Relaxed point defects in Ca3GeO (Pnma)

Each is one defect in a periodic cell, named by the atoms that it adds and removes. Nearby atoms may have rearranged, and its site needn't be the most stable one. Unless it was free, the lattice is the bulk crystal's, which may come from another functional.

O in place of one Ge atom (Ca48Ge15O17, charge +1, atomic moments summing to 0.3 μB), relaxed in r2SCAN+rVV10:
80
Lattice="-13.2497 0 0 -6.6249 9.377 6.6468 -6.6249 9.377 -6.6468" pbc="T T T"
O -13.271 9.396 -6.629
Ca -8.524 9.036 -5.23
Ca -15.165 9.283 -5.163
Ca -11.791 9.381 -4.768
Ca -18.61 9.412 -4.662
O -20.632 10.641 -4.094
Ca -9.532 11.674 -3.646
Ca -16.39 11.755 -3.371
O -9.942 4.684 -3.294
Ge -13.271 7.025 -3.337
Ge -6.614 6.982 -3.299
O -16.614 9.416 -3.282
O -9.954 9.356 -3.327
Ge -13.248 11.737 -3.327
Ca -16.629 7.039 -3.216
Ca -10.077 7.039 -3.051
Ca -7.931 9.517 -2.082
Ca -14.665 9.421 -1.86
Ca -5.059 4.547 -1.754
Ca -11.614 13.747 -1.762
Ca -11.686 4.368 -1.676
Ca -14.982 4.577 -1.567
Ca -8.369 4.622 -1.579
Ca -18.199 14.092 -1.644
Ca -14.924 14.065 -1.585
Ca -11.332 9.673 -1.489
Ca -21.623 14.172 -1.521
Ca -17.874 9.407 -1.319
Ca -13.082 7.055 -0.276
Ca -6.596 7.043 -0.152
Ca -13.046 16.423 -0.225
O -19.83 9.417 -0.054
Ge -16.608 16.336 -0.054
Ge -3.33 2.357 -0.037
O -6.625 4.686 -0.002
Ge -16.567 7.018 -0.009
Ge -9.939 7.041 0.022
O -13.221 9.387 -0.01
Ge -16.554 11.763 -0.018
Ge -9.801 11.791 -0.03
O -19.856 14.091 0.016
O -13.216 14.061 -0.008
Ge -23.171 16.418 0.003
Ca -19.805 16.455 -0.032
Ca -6.696 2.339 0.135
Ge -9.967 2.415 0.14
O -13.266 4.681 0.075
Ca -13.397 11.722 0.202
Ca -19.867 11.752 0.233
Ca -13.521 2.291 0.489
Ca -8.46 9.296 1.396
Ca -15.048 9.172 1.519
Ca -4.875 4.689 1.579
Ca -11.457 4.875 1.567
Ca -11.502 14.135 1.564
Ca -18.143 14.176 1.646
Ca -8.178 4.83 1.742
Ca -14.88 5.168 1.683
Ca -14.829 14.304 1.735
Ca -11.762 9.279 1.833
Ca -21.441 14.198 1.771
Ca -18.421 9.314 1.896
Ca -16.452 11.724 3.092
Ca -9.905 11.72 3.174
O -16.483 4.675 3.304
O -9.922 4.712 3.338
Ge -6.629 7.01 3.305
O -16.573 9.39 3.346
O -9.922 9.395 3.297
Ge -19.853 11.74 3.307
Ge -13.258 11.704 3.314
O -9.937 14.064 3.322
Ge -13.219 7.015 3.37
Ca -9.887 7.075 3.459
Ca -16.76 7.061 3.556
Ca -14.737 9.397 4.816
Ca -8.073 9.49 4.782
Ca -11.427 9.49 5.15
Ca -18.051 9.683 5.234
O -6.631 9.363 6.619

O in place of one Ca atom (Ca47Ge16O17, charge -2), loosely relaxed in r2SCAN+rVV10:
80
Lattice="-13.2497 0 0 -6.6249 9.377 6.6468 -6.6249 9.377 -6.6468" pbc="T T T"
Ca -8.358 9.328 -5.099
Ca -14.994 9.403 -5.077
Ca -18.284 8.995 -4.933
Ca -11.665 9.238 -4.939
O -19.122 12.909 -4.09
Ca -16.979 11.879 -3.739
Ca -10.024 11.733 -3.503
O -16.582 9.388 -3.364
Ge -13.235 11.732 -3.365
Ge -6.63 7.018 -3.316
Ge -13.214 7.056 -3.342
O -9.938 9.387 -3.347
O -23.135 14.064 -3.316
O -16.486 14.081 -3.264
Ca -9.908 7.038 -3.195
Ge -20.019 11.417 -3.194
Ca -16.363 7.038 -3.131
Ca -18.51 14.057 -2.163
Ca -11.782 14.02 -1.864
Ca -5.071 4.67 -1.805
Ca -14.849 9.638 -1.775
Ca -8.281 9.461 -1.67
Ca -11.632 4.634 -1.637
Ca -8.343 4.561 -1.616
Ca -18.112 9.398 -1.589
Ca -11.555 9.437 -1.629
Ca -15.092 13.828 -1.567
Ca -15.03 4.462 -1.479
Ca -21.802 13.937 -1.4
Ca -13.387 16.418 -0.283
Ca -19.944 16.419 -0.175
Ge -9.847 2.275 -0.106
O -13.324 4.691 -0.095
Ca -13.187 6.976 -0.074
Ca -6.692 7.026 -0.109
Ge -9.874 7.135 -0.077
O -19.891 14.066 -0.063
O -13.219 0.016 0
O -6.617 0.012 -0.009
Ge -3.334 2.322 -0.001
O -6.614 4.695 -0.023
Ge -16.545 7.057 -0.023
O -19.864 9.382 -0.007
O -13.244 9.395 -0.018
Ge -16.579 11.704 0.003
Ge -9.968 11.716 0.013
O -13.25 14.082 -0.032
Ge -23.179 16.412 -0.019
Ge -16.555 16.434 -0.038
Ca -6.542 2.366 0.144
Ca -19.76 11.731 0.119
Ca -13.158 11.743 0.158
Ca -12.899 2.488 0.436
Ca -4.778 4.842 1.505
Ca -14.977 9.301 1.547
Ca -18.066 14.218 1.454
Ca -11.458 14.273 1.513
Ca -8.323 9.331 1.615
Ca -8.344 4.749 1.674
Ca -18.277 9.238 1.722
Ca -11.645 9.281 1.705
Ca -21.328 14.127 1.843
Ca -14.773 14.169 1.755
Ca -14.406 4.746 1.941
Ca -16.625 11.737 3.149
Ca -10.019 11.746 3.135
Ca -9.928 6.996 3.337
Ge -6.611 7.045 3.271
O -16.559 9.387 3.296
O -9.93 9.404 3.311
Ge -19.848 11.737 3.285
Ge -13.226 11.766 3.288
O -23.168 14.082 3.305
O -16.55 14.076 3.295
Ca -16.453 7.033 3.434
Ge -13.287 7.2 3.366
Ca -14.811 9.554 4.877
Ca -8.189 9.647 4.928
Ca -11.503 9.422 5.048
Ca -18.134 9.489 5.053

O in place of one Ca atom (Ca47Ge16O17, charge -4), loosely relaxed in r2SCAN+rVV10:
80
Lattice="-13.2497 0 0 -6.6249 9.377 6.6468 -6.6249 9.377 -6.6468" pbc="T T T"
Ca -18.211 9.039 -5.017
Ca -11.56 9.264 -5.02
Ca -14.928 9.499 -5.017
Ca -8.24 9.251 -4.895
Ca -17.237 12.053 -4.009
Ca -9.856 11.751 -3.523
Ge -13.321 7.175 -3.441
O -16.629 9.443 -3.39
Ge -13.134 11.76 -3.39
O -9.923 4.701 -3.269
Ge -6.649 6.993 -3.324
O -9.967 9.355 -3.313
O -16.445 14.042 -3.207
Ca -10.013 6.994 -3.078
Ca -16.408 7.103 -3.133
Ge -20.104 11.513 -3.035
Ca -11.69 9.527 -1.751
Ca -11.615 14.056 -1.766
Ca -14.934 4.381 -1.732
Ca -8.227 4.551 -1.702
Ca -4.983 4.689 -1.745
Ca -18.284 9.52 -1.711
Ca -15.034 9.868 -1.748
Ca -14.918 13.741 -1.663
Ca -21.577 13.921 -1.606
Ca -18.17 14.01 -1.593
Ca -8.391 9.458 -1.542
Ca -11.331 4.688 -0.522
Ca -13.607 7.12 -0.37
O -13.533 4.948 -0.274
Ge -9.66 2.133 -0.218
Ca -13.444 16.366 -0.232
Ge -3.333 2.273 -0.065
Ca -6.624 7.034 -0.095
Ge -16.67 7.175 -0.067
O -13.309 9.46 -0.062
Ca -19.921 16.415 -0.051
Ca -6.515 2.335 0.039
O -6.56 4.684 -0.018
Ge -9.796 7.176 0.016
O -6.638 9.37 0.046
Ge -9.98 11.742 0.021
O -13.263 14.064 -0.014
Ge -23.192 16.375 -0.036
Ge -16.594 16.395 0.015
O -13.251 18.705 0.004
Ge -16.617 11.763 0.126
O -19.892 14.061 0.057
Ca -13.149 2.34 0.178
Ca -19.877 11.705 0.15
Ca -13.074 11.763 0.219
O -11.93 3.767 1.368
Ca -4.694 4.78 1.505
Ca -11.619 9.159 1.589
Ca -14.955 9.485 1.61
Ca -21.614 14.14 1.628
Ca -15.012 14.105 1.64
Ca -11.623 14.306 1.631
Ca -8.206 4.682 1.719
Ca -18.213 9.279 1.661
Ca -8.249 9.272 1.734
Ca -13.832 4.716 1.929
Ca -18.364 14.154 1.921
Ca -10.086 11.687 3.127
Ca -10.048 6.886 3.247
O -16.499 4.693 3.326
Ca -16.363 6.995 3.28
Ge -6.597 7.01 3.3
O -9.968 9.328 3.286
O -16.557 9.364 3.301
Ge -19.931 11.636 3.303
Ge -13.218 11.739 3.295
O -9.976 14.086 3.274
Ca -16.752 11.763 3.399
Ge -13.253 7.205 3.457
Ca -14.832 9.444 4.917
Ca -18.175 9.313 4.996
Ca -11.566 9.344 4.966
Ca -8.318 9.504 4.991
O -13.205 9.371 6.633

Ge in place of one O atom (Ca48Ge17O15, charge -2), loosely relaxed in r2SCAN+rVV10:
80
Lattice="-13.2497 0 0 -6.6249 9.377 6.6468 -6.6249 9.377 -6.6468" pbc="T T T"
Ca -8.707 8.944 -5.184
Ca -15.107 9.271 -5.173
Ca -11.834 9.272 -4.778
Ca -18.398 8.926 -4.581
Ca -16.704 11.71 -3.58
Ca -9.826 11.704 -3.585
O -9.939 4.689 -3.324
O -3.314 4.688 -3.324
Ge -13.291 7.028 -3.342
O -16.516 9.365 -3.27
O -9.993 9.357 -3.275
Ge -13.199 11.718 -3.338
Ge -6.705 6.89 -3.157
Ge -19.816 11.782 -3.084
Ca -16.383 7.007 -3.029
Ca -10.067 6.999 -3.003
Ca -8.097 9.449 -1.857
Ca -14.736 9.627 -1.815
Ca -14.864 4.406 -1.69
Ca -8.227 4.57 -1.702
Ca -14.896 13.751 -1.711
Ca -21.486 13.974 -1.699
Ca -11.556 4.4 -1.603
Ca -4.949 4.603 -1.625
Ca -11.521 13.742 -1.627
Ca -18.181 13.971 -1.61
Ca -11.435 9.607 -1.483
Ca -18.025 9.499 -1.432
Ca -13.195 16.257 -0.628
Ca -13.236 7.041 -0.338
Ca -19.874 16.402 -0.157
Ca -6.605 7.019 -0.115
O -6.627 0 -0.002
Ge -3.372 2.419 0.012
Ge -9.755 2.498 0.027
O -6.617 4.682 0.002
O -13.256 4.753 0.02
Ge -16.586 7.028 0.008
Ge -10 7.038 0.015
O -13.251 9.376 0
O -6.626 9.378 -0.001
Ge -16.501 11.711 -0.015
Ge -9.913 11.725 -0.008
O -13.247 14.001 -0.02
O -19.887 14.072 -0.004
Ge -23.129 16.333 -0.01
Ge -16.737 16.266 -0.027
Ca -19.893 11.735 0.12
Ca -6.622 2.352 0.159
Ca -13.268 11.712 0.333
Ca -13.308 2.496 0.626
Ca -8.472 9.255 1.437
Ca -15.069 9.145 1.478
Ca -8.317 4.785 1.615
Ca -14.983 5.014 1.625
Ca -21.551 14.15 1.627
Ca -14.95 14.353 1.599
Ca -5.017 4.781 1.698
Ca -11.609 5.003 1.711
Ca -18.274 14.184 1.698
Ca -11.638 14.348 1.688
Ca -11.765 9.125 1.815
Ca -18.408 9.304 1.857
Ca -10.115 11.745 3.03
Ca -16.439 11.755 3
Ge -6.689 6.969 3.088
Ge -19.799 11.865 3.155
O -9.94 4.687 3.322
O -3.314 4.688 3.323
Ge -13.302 7.039 3.335
O -16.509 9.396 3.271
O -9.986 9.387 3.27
Ge -13.209 11.724 3.343
Ca -16.678 7.05 3.583
Ca -9.798 7.042 3.582
Ca -8.102 9.826 4.576
Ca -14.671 9.48 4.776
Ca -11.392 9.48 5.174
Ca -17.799 9.803 5.177
Ge -6.622 9.373 6.644

Ge in place of one O atom (Ca48Ge17O15, charge -1, atomic moments summing to 0.5 μB), loosely relaxed in r2SCAN+rVV10:
80
Lattice="-13.2497 0 0 -6.6249 9.377 6.6468 -6.6249 9.377 -6.6468" pbc="T T T"
Ca -15.107 9.284 -5.163
Ca -8.697 8.9 -5.122
Ca -11.837 9.28 -4.77
Ca -18.397 8.983 -4.531
Ca -16.692 11.718 -3.563
Ca -9.806 11.698 -3.574
Ge -13.294 7.027 -3.351
Ge -13.203 11.72 -3.355
O -9.939 4.689 -3.323
O -3.313 4.687 -3.323
O -16.519 9.368 -3.257
O -9.997 9.351 -3.27
Ge -6.704 6.907 -3.174
Ge -19.819 11.772 -3.11
Ca -16.38 7.009 -3.022
Ca -10.085 6.993 -2.994
Ca -8.099 9.44 -1.845
Ca -14.73 9.634 -1.816
Ca -14.855 4.409 -1.688
Ca -8.229 4.577 -1.694
Ca -14.912 13.729 -1.704
Ca -21.497 13.977 -1.697
Ca -11.555 4.416 -1.613
Ca -4.946 4.59 -1.635
Ca -11.535 13.719 -1.637
Ca -18.2 13.97 -1.625
Ca -11.434 9.623 -1.476
Ca -18.02 9.507 -1.414
Ca -13.245 16.22 -0.622
Ca -13.235 7.045 -0.343
Ca -19.878 16.408 -0.15
Ca -6.596 7.018 -0.116
O -6.626 0 0.001
Ge 0 0 0
Ge -3.278 2.348 0.002
Ge -9.775 2.49 0.038
O -6.599 4.675 0.003
O -13.245 4.76 0.026
Ge -16.595 7.012 0.005
Ge -9.997 7.043 0.008
O -13.251 9.376 0
O -6.626 9.377 0.001
Ge -16.504 11.71 -0.011
Ge -9.906 11.741 -0.007
O -13.257 13.993 -0.026
O -19.902 14.08 -0.003
Ge -16.727 16.262 -0.039
Ge -23.223 16.406 -0.004
Ca -6.626 2.346 0.147
Ca -19.906 11.737 0.114
Ca -13.265 11.708 0.343
Ca -13.255 2.533 0.621
Ca -8.483 9.248 1.413
Ca -15.068 9.131 1.477
Ca -8.304 4.782 1.623
Ca -14.966 5.033 1.638
Ca -21.558 14.162 1.633
Ca -14.947 14.335 1.614
Ca -5.003 4.774 1.698
Ca -11.589 5.023 1.704
Ca -18.272 14.174 1.694
Ca -11.645 14.343 1.688
Ca -11.77 9.121 1.814
Ca -18.401 9.314 1.845
Ca -10.122 11.743 3.018
Ca -16.416 11.761 2.993
Ge -6.684 6.98 3.108
Ge -19.799 11.847 3.174
O -9.938 4.688 3.323
O -3.313 4.689 3.324
O -16.504 9.403 3.27
O -9.982 9.385 3.257
Ge -13.207 11.727 3.349
Ge -13.3 7.034 3.353
Ca -9.811 7.035 3.56
Ca -16.696 7.056 3.574
Ca -8.102 9.773 4.529
Ca -14.663 9.474 4.771
Ca -17.804 9.854 5.122
Ca -11.397 9.47 5.161

Ge in place of one Ca atom (Ca47Ge17O16, charge -2), relaxed in r2SCAN+rVV10:
80
Lattice="-13.2497 0 0 -6.6249 9.377 6.6468 -6.6249 9.377 -6.6468" pbc="T T T"
Ca -18.215 9.23 -4.988
Ca -11.601 9.32 -4.981
Ca -8.299 9.336 -5.015
Ca -14.914 9.39 -4.981
Ca -16.85 11.909 -3.559
Ge -13.272 7.081 -3.378
Ca -9.949 11.723 -3.432
O -9.929 4.689 -3.31
Ge -6.639 7.074 -3.33
O -16.574 9.414 -3.337
O -9.941 9.372 -3.334
Ge -13.144 11.649 -3.345
Ca -9.935 7.032 -3.243
Ca -16.494 7.051 -3.204
Ge -19.951 11.574 -3.2
O -16.193 14.052 -3.17
Ca -14.676 4.55 -2.048
Ca -8.065 4.632 -1.881
Ca -14.506 13.927 -1.901
Ca -21.31 14.019 -1.887
Ca -11.615 9.388 -1.679
Ca -14.891 9.515 -1.691
Ca -18.181 9.449 -1.633
Ca -8.306 9.438 -1.634
Ca -4.753 4.622 -1.472
Ca -17.842 13.991 -1.391
Ca -11.329 14.005 -1.45
Ca -11.352 4.64 -1.317
O -13.398 4.691 -0.36
Ca -13.265 16.428 -0.153
Ge -9.855 2.239 -0.078
Ca -6.612 7.026 -0.086
Ge -9.894 7.144 -0.073
Ca -19.834 16.407 -0.059
O -13.24 0.038 0.012
Ge -3.325 2.299 -0.022
O -6.641 4.687 -0.012
Ge -16.617 7.105 -0.032
O -13.241 9.361 0.003
O -6.622 9.366 0.006
Ge -9.924 11.695 -0.001
O -19.847 14.066 -0.01
O -13.196 14.071 0.029
Ge -23.199 16.439 -0.013
Ge -16.568 16.47 0.019
Ca -6.636 2.349 0.083
Ca -13.15 6.898 0.073
Ca -19.881 11.716 0.093
Ge -16.519 11.662 0.053
Ca -13.197 11.714 0.138
Ca -13.115 2.535 0.343
Ca -15.156 4.775 1.301
Ca -8.62 4.755 1.421
Ca -21.744 14.143 1.399
Ca -15.105 14.136 1.441
Ca -14.946 9.301 1.607
Ca -11.577 9.322 1.643
Ca -8.266 9.236 1.692
Ca -18.232 9.327 1.672
Ca -5.191 4.742 1.855
Ca -18.424 14.112 1.897
Ca -11.784 14.199 1.852
Ge -12.513 4.659 2.587
Ge -19.865 11.647 3.23
Ca -16.549 11.724 3.243
Ca -9.971 11.71 3.166
O -16.552 4.691 3.295
Ca -10.148 6.857 3.306
Ge -13.35 7.127 3.341
Ge -6.577 7.079 3.33
O -9.948 9.347 3.31
O -16.563 9.38 3.316
Ge -13.224 11.679 3.317
O -9.965 14.07 3.269
Ca -16.6 7.036 3.388
Ca -14.903 9.399 4.981
Ca -11.551 9.431 5.009
Ca -18.231 9.524 4.99
Ca -8.27 9.492 4.976
O -13.242 9.375 6.64

Ge in place of one Ca atom (Ca47Ge17O16, charge -1, atomic moments summing to 0.5 μB), loosely relaxed in r2SCAN+rVV10:
80
Lattice="-13.2497 0 0 -6.6249 9.377 6.6468 -6.6249 9.377 -6.6468" pbc="T T T"
Ca -18.188 9.229 -5.021
Ca -11.585 9.327 -4.996
Ca -8.285 9.329 -5.004
Ca -14.89 9.353 -4.968
Ca -16.743 11.841 -3.552
Ge -13.266 7.072 -3.355
Ca -9.968 11.73 -3.431
O -9.934 4.689 -3.299
Ge -6.631 7.084 -3.331
O -16.573 9.408 -3.338
O -9.93 9.386 -3.335
Ge -19.913 11.67 -3.252
Ge -13.187 11.663 -3.343
Ca -16.511 7.045 -3.205
Ca -9.938 7.034 -3.233
O -16.278 14.051 -3.161
Ca -14.674 4.57 -2.026
Ca -8.067 4.637 -1.881
Ca -14.54 13.938 -1.898
Ca -21.319 14.024 -1.876
Ca -11.625 9.412 -1.695
Ca -18.199 9.453 -1.654
Ca -14.902 9.495 -1.674
Ca -8.319 9.456 -1.625
Ca -4.762 4.62 -1.461
Ca -17.874 13.992 -1.391
Ca -11.347 13.999 -1.447
Ca -11.337 4.643 -1.277
O -13.41 4.683 -0.285
Ge -9.856 2.212 -0.077
Ca -6.625 7.032 -0.083
Ge -9.884 7.166 -0.082
Ca -13.263 16.422 -0.147
O -13.24 0.032 0.006
Ge -3.322 2.314 -0.018
O -6.655 4.69 -0.005
Ca -13.162 6.931 0.006
Ge -16.604 7.082 -0.029
O -19.869 9.386 -0.007
O -13.241 9.361 0.003
Ge -16.525 11.679 0.045
Ge -9.925 11.707 -0.002
O -19.849 14.068 -0.005
O -13.211 14.07 0.029
Ge -23.193 16.422 -0.021
Ca -19.828 16.401 -0.036
Ge -16.563 16.453 0.009
Ca -6.66 2.349 0.088
Ca -19.88 11.729 0.112
Ca -13.213 11.716 0.126
Ca -13.122 2.47 0.245
Ca -15.173 4.758 1.318
Ca -8.672 4.76 1.406
Ca -21.745 14.14 1.416
Ca -15.114 14.136 1.448
Ca -14.923 9.299 1.628
Ca -11.549 9.318 1.616
Ca -18.211 9.33 1.651
Ca -8.249 9.27 1.696
Ca -5.23 4.74 1.871
Ca -18.433 14.107 1.924
Ca -11.788 14.188 1.854
Ge -12.409 4.696 2.476
Ca -9.962 11.715 3.179
O -16.56 4.689 3.295
Ca -10.039 6.92 3.335
Ge -13.3 7.051 3.329
Ge -6.606 7.069 3.327
O -16.553 9.366 3.314
O -9.945 9.354 3.312
Ge -19.862 11.66 3.268
Ca -16.55 11.722 3.262
Ge -13.227 11.672 3.317
O -9.968 14.07 3.283
Ca -16.618 7.025 3.385
Ca -14.923 9.386 5.001
Ca -11.568 9.442 4.992
Ca -18.241 9.489 4.964
Ca -8.279 9.488 4.983
O -13.241 9.365 6.633

Ge in place of one Ca atom (Ca47Ge17O16, charge -3, atomic moments summing to 0.4 μB), relaxed in r2SCAN+rVV10:
80
Lattice="-13.2497 0 0 -6.6249 9.377 6.6468 -6.6249 9.377 -6.6468" pbc="T T T"
Ca -18.245 9.23 -4.958
Ca -11.6 9.329 -4.984
Ca -8.297 9.324 -5.009
Ca -14.927 9.413 -4.989
Ca -16.896 11.928 -3.564
Ge -13.269 7.087 -3.388
Ca -9.921 11.714 -3.415
O -9.935 4.689 -3.31
Ca -9.948 7.026 -3.254
Ge -6.639 7.041 -3.329
O -16.572 9.404 -3.337
O -9.95 9.361 -3.333
Ge -13.141 11.653 -3.339
Ca -16.49 7.047 -3.235
Ge -19.947 11.421 -3.22
O -16.206 14.058 -3.185
Ca -14.661 4.581 -2.047
Ca -8.066 4.64 -1.881
Ca -21.253 14.025 -1.943
Ca -14.515 13.957 -1.909
Ca -11.608 9.375 -1.666
Ca -14.892 9.493 -1.69
Ca -18.182 9.427 -1.633
Ca -8.294 9.4 -1.648
Ca -4.762 4.634 -1.488
Ca -17.838 14.01 -1.375
Ca -11.307 14.004 -1.447
Ca -11.349 4.64 -1.313
O -13.394 4.695 -0.344
Ge -9.844 2.248 -0.088
Ca -6.606 7.022 -0.074
Ge -9.881 7.136 -0.08
Ca -19.851 16.416 -0.067
Ca -13.242 16.422 -0.143
O -13.242 0.027 0.009
O -6.618 0.009 0.001
Ge -3.328 2.306 -0.025
O -6.636 4.688 -0.007
Ge -16.611 7.101 -0.039
O -13.242 9.366 0.001
O -6.622 9.357 0.015
Ge -16.521 11.673 0.049
Ge -9.926 11.684 0
O -19.842 14.065 -0.015
O -13.191 14.071 0.017
Ge -23.2 16.444 -0.008
Ge -16.561 16.462 0.021
Ca -6.624 2.353 0.071
Ca -19.886 11.707 0.058
Ca -13.208 11.72 0.104
Ca -13.113 6.886 0.155
Ca -13.11 2.545 0.378
Ca -15.176 4.771 1.29
Ca -8.609 4.742 1.42
Ca -21.749 14.126 1.373
Ca -15.09 14.134 1.455
Ca -14.943 9.316 1.614
Ca -8.281 9.234 1.685
Ca -18.233 9.332 1.675
Ca -11.605 9.371 1.669
Ca -5.188 4.734 1.862
Ca -18.43 14.104 1.894
Ca -11.788 14.172 1.857
Ge -12.596 4.63 2.667
Ge -19.868 11.648 3.226
Ca -16.552 11.73 3.247
Ca -9.944 11.713 3.19
O -16.547 4.693 3.29
Ca -10.212 6.843 3.251
Ge -6.566 7.082 3.329
O -16.573 9.391 3.318
O -9.948 9.354 3.31
Ge -13.222 11.716 3.306
O -9.953 14.069 3.264
Ca -16.578 7.044 3.395
Ge -13.334 7.275 3.351
Ca -14.893 9.418 4.966
Ca -11.563 9.422 4.996
Ca -18.225 9.528 5.005
Ca -8.274 9.465 4.979

Ca in place of one O atom (Ca49Ge16O15, charge +2), relaxed in r2SCAN+rVV10:
80
Lattice="-13.2497 0 0 -6.6249 9.377 6.6468 -6.6249 9.377 -6.6468" pbc="T T T"
Ca -15.076 9.212 -5.147
Ca -8.514 9.189 -5.138
Ca -11.797 9.414 -4.819
Ca -18.376 9.687 -4.662
Ca -16.437 11.749 -3.522
Ca -9.813 11.743 -3.446
O -9.933 4.729 -3.317
O -3.319 4.689 -3.324
Ge -13.283 7.057 -3.324
O -16.559 9.424 -3.299
O -9.95 9.391 -3.329
Ge -19.896 11.799 -3.29
Ge -13.239 11.764 -3.303
O -16.56 14.066 -3.321
Ca -10.13 7.058 -3.178
Ge -6.601 7.058 -3.167
Ca -16.639 7.058 -3.116
Ca -14.739 9.421 -1.825
Ca -8.129 9.384 -1.81
Ca -11.618 4.544 -1.685
Ca -4.993 4.541 -1.67
Ca -15.003 13.69 -1.657
Ca -18.257 13.94 -1.684
Ca -11.597 13.967 -1.697
Ca -21.536 14.1 -1.666
Ca -14.924 4.702 -1.649
Ca -8.319 4.767 -1.605
Ca -11.44 9.572 -1.51
Ca -18.033 9.589 -1.447
Ca -14.106 16.335 -0.983
Ca -13.138 7.07 -0.138
Ca -6.448 7.075 -0.075
Ge -22.929 16.417 -0.136
Ca -19.774 16.43 -0.107
O -6.631 0.041 -0.002
Ge -9.962 2.38 0.025
Ge -3.266 2.364 0.004
O -13.249 4.728 -0.001
O -6.626 4.698 0.001
Ge -16.559 7.035 -0.014
Ge -9.962 7.041 -0.022
O -19.872 9.433 -0.005
O -13.249 9.417 -0.002
Ge -9.949 11.764 0.004
O -19.881 14.078 -0.002
O -13.241 14.33 -0.009
Ge -16.75 16.396 0.004
Ca -6.798 2.365 0.098
Ca -13.358 11.696 0.133
Ca -20.051 11.756 0.102
Ge -16.531 11.759 0.057
Ca -13.367 2.453 0.156
Ca -12.255 16.36 0.834
Ca -15.057 9.227 1.503
Ca -8.44 9.206 1.475
Ca -4.935 4.669 1.613
Ca -11.56 4.76 1.63
Ca -18.223 14.068 1.649
Ca -14.88 4.914 1.682
Ca -8.24 4.91 1.696
Ca -11.545 13.732 1.705
Ca -21.519 14.296 1.673
Ca -14.901 14.283 1.707
Ca -11.75 9.378 1.812
Ca -18.369 9.491 1.813
Ge -6.612 7.093 3.057
Ca -9.814 11.74 3.183
Ca -16.41 11.753 3.24
O -16.571 4.718 3.31
Ge -13.247 7.047 3.291
O -16.554 9.405 3.32
O -9.942 9.415 3.303
Ge -19.854 11.81 3.315
Ge -13.242 11.752 3.322
Ca -16.676 7.061 3.365
Ca -10.09 7.056 3.415
Ca -8.16 9.72 4.721
Ca -14.718 9.363 4.807
Ca -17.999 9.51 5.137
Ca -11.443 9.552 5.147

Ca in place of one O atom (Ca49Ge16O15, charge +4), loosely relaxed in r2SCAN+rVV10:
80
Lattice="-13.2497 0 0 -6.6249 9.377 6.6468 -6.6249 9.377 -6.6468" pbc="T T T"
Ca -15.068 9.184 -5.156
Ca -8.721 9.117 -4.935
Ca -11.872 9.243 -4.764
Ca -18.204 9.1 -4.509
Ca -16.603 11.743 -3.626
Ca -9.939 11.754 -3.641
Ge -13.344 6.985 -3.41
Ge -6.821 7.106 -3.437
Ge -19.816 11.626 -3.38
Ge -13.194 11.756 -3.377
O -9.935 4.691 -3.326
O -10.054 9.394 -3.254
O -16.486 9.381 -3.216
Ca -10.082 7.023 -2.998
Ca -16.432 7.013 -2.932
Ca -14.742 4.434 -1.858
Ca -8.159 4.557 -1.781
Ca -8.153 9.572 -1.789
Ca -14.713 9.662 -1.805
Ca -14.844 13.687 -1.76
Ca -21.364 13.813 -1.841
Ca -11.443 4.464 -1.571
Ca -18.119 13.851 -1.575
Ca -4.759 4.4 -1.468
Ca -11.451 9.666 -1.467
Ca -11.464 13.72 -1.536
Ca -18.012 9.626 -1.407
Ca -6.562 7.047 -0.355
Ca -13.222 7.058 -0.409
Ca -13.296 16.033 -0.404
Ca -19.761 16.404 -0.237
Ge -3.032 2.226 -0.056
Ge -9.943 2.328 0.022
O -6.604 4.7 0.001
O -13.234 4.804 -0.019
Ge -16.687 6.999 0.029
Ge -9.979 6.996 -0.009
O -19.872 9.378 -0.005
O -13.247 9.368 0.002
Ge -16.528 11.753 0.008
Ge -9.818 11.752 -0.037
O -13.263 13.918 0.011
O -19.886 14.06 -0.007
Ge -16.535 16.447 -0.025
Ca -13.255 18.66 -0.013
Ge -23.497 16.524 0.061
Ca -6.727 2.351 0.238
Ca -19.94 11.71 0.35
Ca -13.212 2.661 0.369
Ca -13.284 11.677 0.413
Ca -8.479 9.133 1.405
Ca -15.033 5.01 1.527
Ca -15.049 9.074 1.465
Ca -21.736 14.355 1.459
Ca -8.373 4.902 1.565
Ca -15.057 14.284 1.565
Ca -5.135 4.946 1.843
Ca -11.665 5.035 1.759
Ca -11.78 9.078 1.808
Ca -18.349 9.191 1.79
Ca -18.345 14.191 1.787
Ca -11.763 14.32 1.858
Ca -10.08 11.748 2.92
Ca -16.418 11.734 2.991
O -10.006 9.382 3.212
O -16.562 4.69 3.324
O -9.934 4.688 3.32
O -16.446 9.365 3.251
O -23.187 14.069 3.318
Ge -13.314 6.991 3.381
Ge -6.691 7.14 3.386
Ge -19.691 11.66 3.424
Ge -13.166 11.769 3.413
Ca -16.58 7.005 3.647
Ca -9.885 7.013 3.622
Ca -8.297 9.696 4.51
Ca -14.633 9.517 4.764
Ca -17.778 9.676 4.935
Ca -11.432 9.573 5.144
O -13.247 9.375 6.643
